Relaxed structures from a DFT study of an adlayer of atomic Cl on Ni/Si-terminated NiSi(010) (axes b < a < c)

They can include metastable forms and reference structures, such as a clean host or a free molecule. Learned potentials proposed many of the starting structures, and made any amorphous part.

A slab (ClNi40Si40), relaxed in rev-vdW-DF2 with the first 32 atoms held:
81
Lattice="11.2008 0 0 -5.6004 10.3126 0 0 0 22.5" pbc="T T F"
Ni 1.742 0.04 6
Ni 7.342 0.04 6
Si -0.473 0.931 6
Si 5.128 0.931 6
Ni 1.058 2.618 6
Ni 6.659 2.618 6
Si 3.273 3.509 6
Si 8.873 3.509 6
Ni 1.742 5.196 6
Ni 7.343 5.196 6
Si -0.473 6.087 6
Si 5.128 6.087 6
Ni 1.058 7.774 6
Ni 6.659 7.774 6
Si -2.328 8.666 6
Si 3.273 8.666 6
Si 2.328 1.647 7.682
Si 7.928 1.647 7.682
Ni -1.058 2.538 7.682
Ni 4.542 2.538 7.682
Si 0.473 4.225 7.682
Si 6.073 4.225 7.682
Ni -1.742 5.117 7.682
Ni 3.858 5.117 7.682
Si -3.273 6.803 7.682
Si 2.328 6.803 7.682
Ni -1.058 7.695 7.682
Ni 4.542 7.695 7.682
Si 0.473 9.382 7.682
Si 6.073 9.382 7.682
Ni -1.742 10.273 7.682
Ni 3.858 10.273 7.682
Si 5.161 0.939 9.331
Si 3.261 3.527 9.334
Ni 1.742 5.208 9.347
Ni 7.36 5.2 9.342
Si -0.462 6.09 9.34
Si 5.146 6.098 9.341
Si -2.35 8.671 9.343
Ni 7.357 0.05 9.363
Ni 1.725 0.051 9.392
Si -0.488 0.948 9.371
Ni 1.045 2.629 9.367
Ni 6.676 2.632 9.358
Si 8.888 3.496 9.377
Ni 1.058 7.786 9.352
Ni 6.65 7.792 9.358
Si 3.273 8.678 9.358
Si 2.39 1.68 11.004
Ni 4.554 2.563 10.972
Si 0.451 4.221 11.033
Si 6.079 4.247 11.023
Ni -1.733 5.122 11.014
Ni 3.887 5.131 11.005
Si -3.268 6.791 11.03
Si 2.321 6.778 11.033
Ni -1.079 7.685 11
Ni 4.517 7.693 11.034
Si 0.442 9.374 11.024
Ni -1.715 10.281 10.979
Si 7.925 1.64 11.069
Ni -1.086 2.531 11.131
Si 6.037 9.372 11.065
Ni 3.877 10.286 11.077
Ni 1.792 0.095 12.487
Ni 1.137 2.676 12.544
Ni 7.28 0.066 12.572
Si 5.163 0.935 12.646
Ni 6.625 2.677 12.577
Ni 1.745 5.204 12.568
Ni 7.322 5.25 12.596
Ni 1.015 7.784 12.561
Ni 6.675 7.805 12.573
Si -2.394 8.648 12.638
Si 3.115 8.632 12.605
Si -0.334 0.946 12.723
Si 3.272 3.502 12.677
Si 8.759 3.53 12.684
Si -0.408 6.037 12.672
Si 5.191 6.076 12.675
Cl 10.109 0.718 14.687

A slab (ClNi40Si40), relaxed in rev-vdW-DF2 with the first 32 atoms held:
81
Lattice="11.2008 0 0 -5.6004 10.3126 0 0 0 22.5" pbc="T T F"
Ni 1.742 0.04 6
Ni 7.342 0.04 6
Si -0.473 0.931 6
Si 5.128 0.931 6
Ni 1.058 2.618 6
Ni 6.659 2.618 6
Si 3.273 3.509 6
Si 8.873 3.509 6
Ni 1.742 5.196 6
Ni 7.343 5.196 6
Si -0.473 6.087 6
Si 5.128 6.087 6
Ni 1.058 7.774 6
Ni 6.659 7.774 6
Si -2.328 8.666 6
Si 3.273 8.666 6
Si 2.328 1.647 7.682
Si 7.928 1.647 7.682
Ni -1.058 2.538 7.682
Ni 4.542 2.538 7.682
Si 0.473 4.225 7.682
Si 6.073 4.225 7.682
Ni -1.742 5.117 7.682
Ni 3.858 5.117 7.682
Si -3.273 6.803 7.682
Si 2.328 6.803 7.682
Ni -1.058 7.695 7.682
Ni 4.542 7.695 7.682
Si 0.473 9.382 7.682
Si 6.073 9.382 7.682
Ni -1.742 10.273 7.682
Ni 3.858 10.273 7.682
Ni 7.346 0.056 9.35
Si 3.235 3.528 9.322
Si 5.162 6.076 9.317
Ni 1.05 7.791 9.345
Ni 6.67 7.786 9.337
Si 3.243 8.686 9.323
Ni 1.745 0.05 9.359
Si -0.485 0.947 9.366
Si 5.144 0.913 9.355
Ni 1.048 2.627 9.367
Ni 6.666 2.618 9.379
Si 8.876 3.512 9.363
Ni 1.727 5.221 9.377
Ni 7.359 5.199 9.353
Si -0.476 6.103 9.358
Si -2.326 8.676 9.354
Ni 4.534 2.568 10.945
Ni 4.547 7.694 10.901
Si 2.361 1.633 11.036
Si 6.05 4.254 11.019
Ni 3.866 5.146 10.99
Si -3.294 6.797 11.05
Si 6.058 9.379 11.015
Ni 3.852 10.273 11.046
Si 7.903 1.601 11.101
Ni -1.097 2.545 11.067
Si 0.464 4.208 11.06
Ni -1.727 5.14 11.051
Si 2.329 6.853 11.06
Ni -1.073 7.697 11.052
Si 0.514 9.342 11.06
Ni -1.699 10.254 11.071
Ni 1.729 0.067 12.564
Si 5.182 0.994 12.62
Ni 1.089 2.634 12.572
Ni 6.617 2.689 12.571
Si 3.228 3.478 12.642
Ni 1.784 5.226 12.562
Ni 7.279 5.252 12.594
Si -0.327 6.092 12.639
Ni 6.592 7.813 12.577
Ni 7.352 0.016 12.702
Si -0.388 0.906 12.668
Si 8.744 3.528 12.658
Si 5.125 6.083 12.674
Si -2.471 8.623 12.656
Si 3.389 8.592 12.678
Ni 1.163 7.824 12.751
Cl 0.748 9.239 14.52

A slab (Cl4Ni40Si40), relaxed in rev-vdW-DF2 with the first 32 atoms held:
84
Lattice="11.2008 0 0 -5.6004 10.3126 0 0 0 22.5" pbc="T T F"
Ni 1.742 0.04 6
Ni 7.342 0.04 6
Si -0.473 0.931 6
Si 5.128 0.931 6
Ni 1.058 2.618 6
Ni 6.659 2.618 6
Si 3.273 3.509 6
Si 8.873 3.509 6
Ni 1.742 5.196 6
Ni 7.343 5.196 6
Si -0.473 6.087 6
Si 5.128 6.087 6
Ni 1.058 7.774 6
Ni 6.659 7.774 6
Si -2.328 8.666 6
Si 3.273 8.666 6
Si 2.328 1.647 7.682
Si 7.928 1.647 7.682
Ni -1.058 2.538 7.682
Ni 4.542 2.538 7.682
Si 0.473 4.225 7.682
Si 6.073 4.225 7.682
Ni -1.742 5.117 7.682
Ni 3.858 5.117 7.682
Si -3.273 6.803 7.682
Si 2.328 6.803 7.682
Ni -1.058 7.695 7.682
Ni 4.542 7.695 7.682
Si 0.473 9.382 7.682
Si 6.073 9.382 7.682
Ni -1.742 10.273 7.682
Ni 3.858 10.273 7.682
Si -0.466 0.945 9.338
Si 5.135 0.945 9.338
Si -0.466 6.101 9.338
Si 5.134 6.101 9.338
Ni 1.746 0.046 9.371
Ni 7.347 0.046 9.371
Ni 1.054 2.63 9.362
Ni 6.654 2.63 9.362
Si 3.283 3.513 9.363
Si 8.883 3.513 9.363
Ni 1.746 5.202 9.371
Ni 7.347 5.202 9.37
Ni 1.054 7.786 9.362
Ni 6.654 7.786 9.362
Si -2.318 8.669 9.363
Si 3.283 8.669 9.363
Si 2.367 1.651 10.998
Si 7.968 1.651 10.998
Si 0.413 4.233 11.009
Si 6.014 4.233 11.009
Ni -1.715 5.131 11.026
Ni 3.885 5.131 11.026
Si -3.233 6.808 10.998
Si 2.367 6.808 10.998
Si 0.413 9.389 11.009
Si 6.014 9.389 11.009
Ni -1.715 10.287 11.026
Ni 3.885 10.287 11.026
Ni -1.065 2.52 11.072
Ni 4.535 2.52 11.072
Ni -1.065 7.676 11.072
Ni 4.535 7.676 11.072
Ni 1.725 0.084 12.462
Ni 7.325 0.084 12.462
Ni 1.076 2.673 12.5
Ni 6.676 2.673 12.5
Ni 1.725 5.24 12.462
Ni 7.325 5.24 12.463
Ni 1.076 7.829 12.5
Ni 6.676 7.829 12.5
Si 3.163 3.524 12.589
Si 8.764 3.524 12.589
Si -2.437 8.68 12.588
Si 3.163 8.68 12.589
Si -0.383 0.936 12.704
Si 5.217 0.936 12.704
Si -0.383 6.092 12.704
Si 5.217 6.092 12.704
Cl 4.458 0.741 14.668
Cl 10.058 0.741 14.668
Cl -1.143 5.897 14.668
Cl 4.457 5.897 14.668

A slab (Cl4Ni40Si40), relaxed in rev-vdW-DF2 with the first 32 atoms held:
84
Lattice="11.2008 0 0 -5.6004 10.3126 0 0 0 22.5" pbc="T T F"
Ni 1.742 0.04 6
Ni 7.342 0.04 6
Si -0.473 0.931 6
Si 5.128 0.931 6
Ni 1.058 2.618 6
Ni 6.659 2.618 6
Si 3.273 3.509 6
Si 8.873 3.509 6
Ni 1.742 5.196 6
Ni 7.343 5.196 6
Si -0.473 6.087 6
Si 5.128 6.087 6
Ni 1.058 7.774 6
Ni 6.659 7.774 6
Si -2.328 8.666 6
Si 3.273 8.666 6
Si 2.328 1.647 7.682
Si 7.928 1.647 7.682
Ni -1.058 2.538 7.682
Ni 4.542 2.538 7.682
Si 0.473 4.225 7.682
Si 6.073 4.225 7.682
Ni -1.742 5.117 7.682
Ni 3.858 5.117 7.682
Si -3.273 6.803 7.682
Si 2.328 6.803 7.682
Ni -1.058 7.695 7.682
Ni 4.542 7.695 7.682
Si 0.473 9.382 7.682
Si 6.073 9.382 7.682
Ni -1.742 10.273 7.682
Ni 3.858 10.273 7.682
Si -0.436 0.969 9.304
Si 5.126 6.105 9.35
Ni 1.041 7.778 9.346
Si 3.238 8.633 9.334
Ni 1.768 0.046 9.35
Ni 7.322 0.045 9.365
Si 5.108 0.924 9.379
Ni 1.07 2.638 9.352
Ni 6.641 2.63 9.366
Si 3.281 3.507 9.366
Si 8.876 3.534 9.355
Ni 1.745 5.197 9.368
Ni 7.343 5.21 9.386
Si -0.471 6.082 9.362
Ni 6.667 7.786 9.374
Si -2.305 8.69 9.355
Ni 3.844 10.284 10.863
Si 2.357 1.597 11.024
Si 7.982 1.685 10.977
Ni -1.08 2.534 11.041
Si 0.462 4.193 11.035
Si 5.983 4.231 11.005
Ni 3.849 5.13 11.033
Si -3.19 6.822 11.014
Si 2.34 6.832 11.033
Ni -1.046 7.715 11.033
Si 0.469 9.376 11.048
Si 5.99 9.394 10.952
Ni 4.52 2.506 11.078
Ni -1.693 5.116 11.087
Ni 4.491 7.683 11.054
Ni -1.688 10.254 11.16
Ni 7.31 5.247 12.433
Ni 6.634 7.823 12.423
Ni 1.665 0.022 12.492
Ni 7.374 0.138 12.478
Ni 1.021 2.561 12.51
Ni 6.718 2.702 12.466
Ni 1.752 5.231 12.529
Si 10.728 0.809 12.626
Si 3.103 3.463 12.579
Si -0.287 6.14 12.565
Ni 1.158 7.883 12.595
Si 8.816 3.552 12.712
Si 5.201 6.093 12.683
Si -2.448 8.633 12.704
Si 3.295 8.795 12.679
Si 5.25 1 12.753
Cl -1.76 8.11 14.636
Cl 4.563 1.167 14.737
Cl -1.65 3.477 14.688
Cl 4.499 5.907 14.663

A slab (Cl4Ni40Si40), relaxed in rev-vdW-DF2 with the first 32 atoms held:
84
Lattice="11.2008 0 0 -5.6004 10.3126 0 0 0 22.5" pbc="T T F"
Ni 1.742 0.04 6
Ni 7.342 0.04 6
Si -0.473 0.931 6
Si 5.128 0.931 6
Ni 1.058 2.618 6
Ni 6.659 2.618 6
Si 3.273 3.509 6
Si 8.873 3.509 6
Ni 1.742 5.196 6
Ni 7.343 5.196 6
Si -0.473 6.087 6
Si 5.128 6.087 6
Ni 1.058 7.774 6
Ni 6.659 7.774 6
Si -2.328 8.666 6
Si 3.273 8.666 6
Si 2.328 1.647 7.682
Si 7.928 1.647 7.682
Ni -1.058 2.538 7.682
Ni 4.542 2.538 7.682
Si 0.473 4.225 7.682
Si 6.073 4.225 7.682
Ni -1.742 5.117 7.682
Ni 3.858 5.117 7.682
Si -3.273 6.803 7.682
Si 2.328 6.803 7.682
Ni -1.058 7.695 7.682
Ni 4.542 7.695 7.682
Si 0.473 9.382 7.682
Si 6.073 9.382 7.682
Ni -1.742 10.273 7.682
Ni 3.858 10.273 7.682
Si -0.457 0.956 9.343
Ni 7.352 5.194 9.347
Si 5.146 6.054 9.338
Ni 6.661 7.777 9.333
Si 3.248 8.698 9.32
Ni 1.754 0.05 9.366
Ni 7.331 0.058 9.374
Si 5.123 0.961 9.351
Ni 1.067 2.638 9.382
Ni 6.656 2.63 9.374
Si 3.299 3.508 9.379
Si 8.886 3.516 9.366
Ni 1.747 5.194 9.372
Si -0.484 6.106 9.352
Ni 1.041 7.788 9.362
Si -2.328 8.655 9.361
Ni 4.566 7.694 10.897
Si 7.976 1.642 11.011
Si 2.387 1.662 11.022
Si 0.4 4.25 11.012
Si 6.042 4.227 11.033
Ni -1.744 5.147 11.05
Si -3.307 6.783 11.028
Si 2.406 6.802 10.96
Si 0.403 9.373 11.018
Si 6.039 9.396 10.996
Ni -1.729 10.271 11.011
Ni 3.907 10.28 11.017
Ni -1.073 2.537 11.079
Ni 4.522 2.523 11.143
Ni 3.893 5.098 11.071
Ni -1.105 7.676 11.101
Ni 7.383 0.02 12.44
Ni 1.705 0.11 12.483
Ni 6.674 2.635 12.512
Ni 1.095 2.703 12.479
Ni 1.721 5.268 12.451
Ni 1.122 7.796 12.462
Ni 6.609 7.841 12.547
Si 8.731 3.531 12.593
Ni 7.273 5.25 12.569
Si 3.252 8.599 12.581
Si -2.493 8.681 12.588
Si 5.264 0.864 12.685
Si -0.391 0.973 12.697
Si 3.196 3.567 12.75
Si -0.387 6.112 12.714
Si 5.153 6.141 12.662
Cl 4.537 0.325 14.606
Cl 10.04 0.869 14.662
Cl 3.85 3.682 14.749
Cl -1.115 5.93 14.687

A slab (Cl6Ni40Si40), relaxed in rev-vdW-DF2 with the first 32 atoms held:
86
Lattice="11.2008 0 0 -5.6004 10.3126 0 0 0 22.5" pbc="T T F"
Ni 1.742 0.04 6
Ni 7.342 0.04 6
Si -0.473 0.931 6
Si 5.128 0.931 6
Ni 1.058 2.618 6
Ni 6.659 2.618 6
Si 3.273 3.509 6
Si 8.873 3.509 6
Ni 1.742 5.196 6
Ni 7.343 5.196 6
Si -0.473 6.087 6
Si 5.128 6.087 6
Ni 1.058 7.774 6
Ni 6.659 7.774 6
Si -2.328 8.666 6
Si 3.273 8.666 6
Si 2.328 1.647 7.682
Si 7.928 1.647 7.682
Ni -1.058 2.538 7.682
Ni 4.542 2.538 7.682
Si 0.473 4.225 7.682
Si 6.073 4.225 7.682
Ni -1.742 5.117 7.682
Ni 3.858 5.117 7.682
Si -3.273 6.803 7.682
Si 2.328 6.803 7.682
Ni -1.058 7.695 7.682
Ni 4.542 7.695 7.682
Si 0.473 9.382 7.682
Si 6.073 9.382 7.682
Ni -1.742 10.273 7.682
Ni 3.858 10.273 7.682
Si -0.458 0.926 9.343
Si 5.142 0.926 9.343
Si 3.254 3.549 9.326
Si 8.855 3.549 9.326
Ni 1.754 0.027 9.361
Ni 7.355 0.027 9.361
Ni 1.052 2.64 9.368
Ni 6.653 2.64 9.367
Ni 1.739 5.22 9.369
Ni 7.339 5.22 9.369
Si -0.502 6.111 9.377
Si 5.098 6.111 9.377
Ni 1.056 7.772 9.369
Ni 6.657 7.772 9.37
Si -2.309 8.641 9.37
Si 3.291 8.641 9.37
Si 2.407 1.653 10.968
Si 8.008 1.653 10.968
Ni -1.079 2.566 10.952
Ni 4.522 2.565 10.951
Si 0.415 4.272 11.003
Si 6.016 4.272 11.002
Si -3.221 6.8 11.023
Si 2.379 6.8 11.023
Si 0.419 9.341 10.985
Si 6.019 9.342 10.985
Ni -1.744 10.242 11.028
Ni 3.856 10.243 11.028
Ni -1.705 5.117 11.117
Ni 3.895 5.117 11.116
Ni -1.086 7.671 11.155
Ni 4.514 7.671 11.154
Ni 1.698 0.098 12.44
Ni 7.298 0.098 12.44
Ni 1.052 2.654 12.376
Ni 6.652 2.655 12.376
Si -0.379 0.96 12.499
Si 5.221 0.961 12.499
Ni 1.74 5.23 12.487
Ni 7.339 5.23 12.487
Ni 1.128 7.844 12.503
Ni 6.728 7.843 12.502
Si 3.158 3.456 12.648
Si 8.759 3.457 12.649
Si -0.342 6.108 12.742
Si 5.257 6.108 12.742
Si -2.387 8.746 12.745
Si 3.214 8.746 12.745
Cl 3.817 2.765 14.55
Cl 9.414 2.768 14.552
Cl -1.738 9.162 14.712
Cl 3.865 9.163 14.712
Cl -0.892 5.97 14.751
Cl 4.704 5.969 14.751

A slab (Cl6Ni40Si40), relaxed in rev-vdW-DF2 with the first 32 atoms held:
86
Lattice="11.2008 0 0 -5.6004 10.3126 0 0 0 22.5" pbc="T T F"
Ni 1.742 0.04 6
Ni 7.342 0.04 6
Si -0.473 0.931 6
Si 5.128 0.931 6
Ni 1.058 2.618 6
Ni 6.659 2.618 6
Si 3.273 3.509 6
Si 8.873 3.509 6
Ni 1.742 5.196 6
Ni 7.343 5.196 6
Si -0.473 6.087 6
Si 5.128 6.087 6
Ni 1.058 7.774 6
Ni 6.659 7.774 6
Si -2.328 8.666 6
Si 3.273 8.666 6
Si 2.328 1.647 7.682
Si 7.928 1.647 7.682
Ni -1.058 2.538 7.682
Ni 4.542 2.538 7.682
Si 0.473 4.225 7.682
Si 6.073 4.225 7.682
Ni -1.742 5.117 7.682
Ni 3.858 5.117 7.682
Si -3.273 6.803 7.682
Si 2.328 6.803 7.682
Ni -1.058 7.695 7.682
Ni 4.542 7.695 7.682
Si 0.473 9.382 7.682
Si 6.073 9.382 7.682
Ni -1.742 10.273 7.682
Ni 3.858 10.273 7.682
Si -0.452 0.974 9.324
Si 5.148 0.973 9.324
Si -2.343 8.657 9.341
Si 3.258 8.657 9.341
Ni 1.748 0.057 9.367
Ni 7.349 0.057 9.367
Ni 1.062 2.647 9.369
Ni 6.662 2.647 9.369
Si 3.302 3.527 9.377
Si 8.903 3.527 9.377
Ni 1.744 5.187 9.37
Ni 7.345 5.187 9.37
Si -0.489 6.065 9.368
Si 5.112 6.065 9.368
Ni 1.046 7.766 9.357
Ni 6.647 7.767 9.358
Ni -1.722 10.302 10.946
Ni 3.879 10.303 10.947
Si 2.382 1.693 11.003
Si 7.983 1.694 11.004
Si 0.416 4.223 11.025
Si 6.016 4.222 11.025
Si -3.224 6.761 10.983
Si 2.378 6.762 10.983
Ni -1.056 7.661 11.025
Ni 4.546 7.661 11.025
Si 0.39 9.387 10.968
Si 5.991 9.388 10.969
Ni -1.095 2.534 11.119
Ni 4.505 2.534 11.118
Ni -1.716 5.095 11.151
Ni 3.885 5.095 11.15
Ni 1.751 0.071 12.376
Ni 7.351 0.07 12.374
Ni 1.103 7.835 12.438
Ni 6.703 7.834 12.438
Ni 1.063 2.658 12.489
Ni 6.662 2.657 12.489
Ni 1.674 5.26 12.501
Ni 7.273 5.26 12.502
Si -2.418 8.692 12.498
Si 3.183 8.692 12.499
Si -0.355 0.881 12.642
Si 5.245 0.879 12.641
Si 3.149 3.53 12.746
Si 8.748 3.53 12.746
Si -0.41 6.167 12.735
Si 5.189 6.167 12.736
Cl 4.591 0.206 14.549
Cl 10.191 0.207 14.55
Cl -1.052 6.59 14.703
Cl 4.545 6.592 14.703
Cl 3.701 3.399 14.756
Cl 9.299 3.4 14.756

A slab (Cl6Ni40Si40), relaxed in rev-vdW-DF2 with the first 32 atoms held:
86
Lattice="11.2008 0 0 -5.6004 10.3126 0 0 0 22.5" pbc="T T F"
Ni 1.742 0.04 6
Ni 7.342 0.04 6
Si -0.473 0.931 6
Si 5.128 0.931 6
Ni 1.058 2.618 6
Ni 6.659 2.618 6
Si 3.273 3.509 6
Si 8.873 3.509 6
Ni 1.742 5.196 6
Ni 7.343 5.196 6
Si -0.473 6.087 6
Si 5.128 6.087 6
Ni 1.058 7.774 6
Ni 6.659 7.774 6
Si -2.328 8.666 6
Si 3.273 8.666 6
Si 2.328 1.647 7.682
Si 7.928 1.647 7.682
Ni -1.058 2.538 7.682
Ni 4.542 2.538 7.682
Si 0.473 4.225 7.682
Si 6.073 4.225 7.682
Ni -1.742 5.117 7.682
Ni 3.858 5.117 7.682
Si -3.273 6.803 7.682
Si 2.328 6.803 7.682
Ni -1.058 7.695 7.682
Ni 4.542 7.695 7.682
Si 0.473 9.382 7.682
Si 6.073 9.382 7.682
Ni -1.742 10.273 7.682
Ni 3.858 10.273 7.682
Si 5.152 0.94 9.329
Si -0.465 0.966 9.34
Si 3.261 3.549 9.33
Ni 1.041 7.762 9.349
Si 3.268 8.658 9.348
Ni 1.753 0.042 9.352
Ni 7.353 0.045 9.369
Ni 1.045 2.648 9.372
Ni 6.67 2.639 9.365
Si 8.902 3.524 9.383
Ni 1.726 5.205 9.37
Ni 7.358 5.197 9.366
Si -0.514 6.089 9.388
Si 5.122 6.084 9.36
Ni 6.658 7.774 9.368
Si -2.32 8.639 9.361
Si 2.411 1.672 10.962
Si 7.972 1.68 11.02
Ni 4.528 2.565 10.963
Si 0.403 4.227 11.028
Si 6.031 4.263 11.001
Si -3.22 6.79 11.011
Si 2.379 6.778 10.985
Ni 4.542 7.676 11.042
Si 0.411 9.334 10.968
Si 6.001 9.396 10.971
Ni -1.729 10.251 10.982
Ni 3.868 10.298 10.988
Ni -1.106 2.531 11.138
Ni 3.907 5.112 11.113
Ni -1.083 7.659 11.14
Ni -1.726 5.099 11.162
Ni 1.74 0.099 12.377
Ni 7.319 0.056 12.425
Ni 1.086 2.632 12.437
Ni 6.617 2.68 12.445
Si 5.25 0.927 12.469
Ni 1.745 5.214 12.459
Ni 7.269 5.285 12.514
Ni 1.111 7.812 12.476
Ni 6.719 7.865 12.451
Si 3.177 8.684 12.536
Si -0.358 0.89 12.672
Si 3.189 3.473 12.668
Si 8.707 3.525 12.737
Si -0.34 6.089 12.738
Si 5.194 6.187 12.736
Si -2.382 8.75 12.712
Cl 10.3 0.237 14.612
Cl 3.917 3.024 14.602
Cl 4.451 6.411 14.698
Cl -1.801 9.22 14.689
Cl 9.021 3.271 14.785
Cl -0.684 6.118 14.794

A slab (Cl8Ni40Si40), relaxed in rev-vdW-DF2 with the first 32 atoms held:
88
Lattice="11.2008 0 0 -5.6004 10.3126 0 0 0 22.5" pbc="T T F"
Ni 1.742 0.04 6
Ni 7.342 0.04 6
Si -0.473 0.931 6
Si 5.128 0.931 6
Ni 1.058 2.618 6
Ni 6.659 2.618 6
Si 3.273 3.509 6
Si 8.873 3.509 6
Ni 1.742 5.196 6
Ni 7.343 5.196 6
Si -0.473 6.087 6
Si 5.128 6.087 6
Ni 1.058 7.774 6
Ni 6.659 7.774 6
Si -2.328 8.666 6
Si 3.273 8.666 6
Si 2.328 1.647 7.682
Si 7.928 1.647 7.682
Ni -1.058 2.538 7.682
Ni 4.542 2.538 7.682
Si 0.473 4.225 7.682
Si 6.073 4.225 7.682
Ni -1.742 5.117 7.682
Ni 3.858 5.117 7.682
Si -3.273 6.803 7.682
Si 2.328 6.803 7.682
Ni -1.058 7.695 7.682
Ni 4.542 7.695 7.682
Si 0.473 9.382 7.682
Si 6.073 9.382 7.682
Ni -1.742 10.273 7.682
Ni 3.858 10.273 7.682
Si 5.162 0.947 9.315
Si -0.439 0.96 9.315
Si 3.235 3.537 9.306
Si 5.14 6.101 9.336
Si 3.261 8.645 9.338
Ni 1.755 0.035 9.365
Ni 7.338 0.047 9.371
Ni 1.039 2.652 9.352
Ni 6.685 2.661 9.371
Si 8.926 3.541 9.391
Ni 1.71 5.196 9.385
Ni 7.371 5.206 9.358
Si -0.519 6.075 9.407
Ni 1.036 7.752 9.359
Ni 6.666 7.783 9.364
Si -2.32 8.62 9.369
Ni 4.52 2.574 10.919
Ni -1.769 10.265 10.948
Ni 3.857 10.295 10.898
Si 2.358 1.687 10.994
Si 7.992 1.714 11.02
Si 6.042 4.296 11.019
Ni 3.894 5.127 11.017
Si -3.259 6.764 11.049
Si 2.372 6.788 10.987
Si 0.38 9.312 10.96
Ni -1.069 2.552 11.14
Si 0.487 4.188 11.133
Ni 4.56 7.703 11.071
Si 6.08 9.36 11.052
Ni -1.702 5.09 11.207
Ni -1.107 7.635 11.182
Ni 7.299 0.084 12.363
Si 5.229 0.927 12.407
Ni 1.746 0.109 12.533
Ni 6.606 2.681 12.458
Ni 1.839 5.244 12.527
Ni 1.158 7.857 12.507
Si -0.407 0.855 12.55
Si 3.282 3.512 12.624
Si 3.237 8.783 12.555
Ni 1.139 2.605 12.672
Ni 7.192 5.284 12.673
Si -0.271 6.09 12.743
Si 5.052 6.181 12.709
Ni 6.759 7.822 12.65
Si 8.695 3.541 12.783
Si -2.295 8.832 12.754
Cl 4.33 10.006 14.329
Cl 4.4 3.113 14.417
Cl 1.628 1.312 14.533
Cl 7.439 6.631 14.504
Cl 4.014 6.371 14.565
Cl -1.336 9.185 14.615
Cl 9.221 3.073 14.753
Cl -0.435 5.98 14.817

A slab (Cl8Ni40Si40), relaxed in rev-vdW-DF2 with the first 32 atoms held:
88
Lattice="11.2008 0 0 -5.6004 10.3126 0 0 0 22.5" pbc="T T F"
Ni 1.742 0.04 6
Ni 7.342 0.04 6
Si -0.473 0.931 6
Si 5.128 0.931 6
Ni 1.058 2.618 6
Ni 6.659 2.618 6
Si 3.273 3.509 6
Si 8.873 3.509 6
Ni 1.742 5.196 6
Ni 7.343 5.196 6
Si -0.473 6.087 6
Si 5.128 6.087 6
Ni 1.058 7.774 6
Ni 6.659 7.774 6
Si -2.328 8.666 6
Si 3.273 8.666 6
Si 2.328 1.647 7.682
Si 7.928 1.647 7.682
Ni -1.058 2.538 7.682
Ni 4.542 2.538 7.682
Si 0.473 4.225 7.682
Si 6.073 4.225 7.682
Ni -1.742 5.117 7.682
Ni 3.858 5.117 7.682
Si -3.273 6.803 7.682
Si 2.328 6.803 7.682
Ni -1.058 7.695 7.682
Ni 4.542 7.695 7.682
Si 0.473 9.382 7.682
Si 6.073 9.382 7.682
Ni -1.742 10.273 7.682
Ni 3.858 10.273 7.682
Si -0.471 0.967 9.336
Si 5.178 6.078 9.311
Si 3.214 8.69 9.283
Ni 1.77 0.057 9.351
Ni 7.318 0.065 9.362
Si 5.088 0.953 9.387
Ni 1.049 2.633 9.354
Ni 6.66 2.618 9.359
Si 3.282 3.488 9.369
Si 8.924 3.518 9.403
Ni 1.732 5.173 9.367
Ni 7.375 5.189 9.375
Si -0.506 6.08 9.398
Ni 1.017 7.782 9.358
Ni 6.686 7.801 9.361
Si -2.294 8.677 9.382
Si 2.403 6.802 10.914
Ni 4.545 7.725 10.868
Si 2.34 1.65 11.012
Si 7.98 1.66 11.008
Si 6.012 4.195 10.974
Ni 3.892 5.112 10.989
Si -3.201 6.8 11.01
Si 0.393 9.404 11.009
Si 6.021 9.462 10.976
Ni 3.878 10.277 10.97
Ni 4.483 2.502 11.149
Si 0.454 4.183 11.074
Ni -1.09 7.686 11.139
Ni -1.071 2.528 11.188
Ni -1.717 5.097 11.181
Ni -1.739 10.262 11.153
Ni 7.392 0.033 12.437
Ni 6.667 2.67 12.445
Ni 1.801 5.264 12.41
Ni 1.112 7.813 12.388
Ni 6.64 7.853 12.361
Ni 7.226 5.279 12.482
Si 5.151 6.195 12.528
Si 3.205 8.585 12.517
Ni 1.658 0.109 12.576
Ni 1.136 2.647 12.648
Si -0.484 0.907 12.699
Si 5.29 0.902 12.714
Si 3.285 3.63 12.732
Si -0.296 6.089 12.7
Si 8.716 3.559 12.754
Si -2.483 8.679 12.753
Cl 4.107 7.399 14.314
Cl 1.851 1.43 14.452
Cl 9.85 0.465 14.572
Cl 4.08 3.959 14.661
Cl 5.186 0.785 14.794
Cl 8.877 3.543 14.837
Cl -0.146 5.898 14.786
Cl -2.229 8.349 14.794
